Relaxed crystal structures

CsPd2F5 (Imma), relaxed in PBE:
{"group": "Imma", "cell": {"a": 6.7, "b": 7.992, "c": 10.946}, "sites": [["Cs", "4e", 0, 0.25, 0.61], ["Pd", "4a", 0, 0, 0], ["Pd", "4c", 0.25, 0.25, 0.25], ["F", "4e", 0, 0.25, 0.9191], ["F", "16j", 0.2476, 0.0731, 0.1214]]}

CsCrF3 (P4/mbm), relaxed in PBE:
{"group": "P4/mbm", "cell": {"a": 6.739, "c": 4.028}, "sites": [["Cs", "2b", 0, 0, 0.5], ["Cr", "2d", 0, 0.5, 0], ["F", "4g", 0.2047, 0.7047, 0], ["F", "2c", 0, 0.5, 0.5]]}

PdF2 (Fd-3m), relaxed in PBE:
{"group": "Fd-3m", "origin": 2, "cell": {"a": 9.688}, "sites": [["Pd", "16d", 0.5, 0.5, 0.5], ["F", "32e", 0.2741, 0.2741, 0.2741]]}

NaPdF4 (P21/c), relaxed in PBE:
{"group": "P2_1/c", "cell": {"a": 5.974, "b": 5.109, "c": 6.048, "beta": 110.57}, "sites": [["Pd", "2a", 0, 0, 0], ["Na", "2d", 0.5, 0, 0.5], ["F", "4e", 0.8826, 0.2736, 0.1917], ["F", "4e", 0.3197, 0.1516, 0.1173]]}

CsPdCrF6 (I-4m2), relaxed in PBE:
{"group": "I-4m2", "cell": {"a": 5.618, "c": 11.937}, "sites": [["Cs", "2a", 0, 0, 0], ["Pd", "2c", 0, 0.5, 0.25], ["Cr", "2d", 0, 0.5, 0.75], ["F", "4f", 0, 0.5, 0.5953], ["F", "8h", 0.2579, 0.7579, 0.25]]}
